Relaxed point defects in TiNbTaC3 (Imm2)

Each is one defect in a periodic cell, named by the atoms that it adds and removes. Nearby atoms may have rearranged, and its site needn't be the most stable one. Unless it was free, the lattice is the bulk crystal's, which may come from another functional.

One interstitial H atom (C24HNb8Ta8Ti8), relaxed in LDA with the lattice free:
49
Lattice="-12.4015 0 0 18.6022 4.3733 0.0057 -18.6022 -0.012 -9.297" pbc="T T T"
C -21.706 2.167 -9.291
C -18.602 2.168 -9.277
C -15.498 2.167 -9.291
Ta -17.034 2.171 -7.777
Ta -13.955 2.16 -7.77
Ta -10.847 2.16 -7.77
Ta -7.769 2.171 -7.777
C -7.75 4.347 -7.79
C -4.651 4.347 -7.79
C -1.548 4.356 -7.797
C 1.548 4.356 -7.797
Nb -12.401 0.037 -6.194
C -12.401 2.165 -6.185
C -9.305 2.177 -6.179
C -6.201 2.188 -6.215
C -3.096 2.177 -6.179
Nb 0 4.253 -6.227
Nb -3.092 4.362 -6.182
Nb 3.092 4.362 -6.182
H -6.201 1.611 -5.224
Ti -10.864 2.164 -4.651
Ti -1.537 2.164 -4.651
C -20.148 0.001 -4.644
C -17.056 0.001 -4.644
Ti -7.86 2.219 -4.61
Ti -4.541 2.219 -4.61
C 4.645 4.362 -4.633
C 7.757 4.362 -4.633
C -6.201 2.183 -3.151
Ta -18.602 0 -3.125
Ta -15.504 -0.001 -3.108
Ta -9.298 -0.001 -3.108
C -9.318 2.186 -3.135
C -3.083 2.186 -3.135
C 0 2.182 -3.138
Ta 6.201 4.359 -3.115
Nb -4.647 2.18 -1.534
Nb -1.553 2.181 -1.543
Nb 1.553 2.181 -1.543
Nb 4.647 2.18 -1.534
C 4.651 4.365 -1.526
C 7.75 4.365 -1.526
C 10.857 4.369 -1.527
C 13.946 4.369 -1.527
Ti -12.401 0.002 -0.012
C 6.201 2.175 0.002
Ti 9.3 4.366 -0.001
Ti 12.402 4.354 -0.006
Ti 15.503 4.366 -0.001
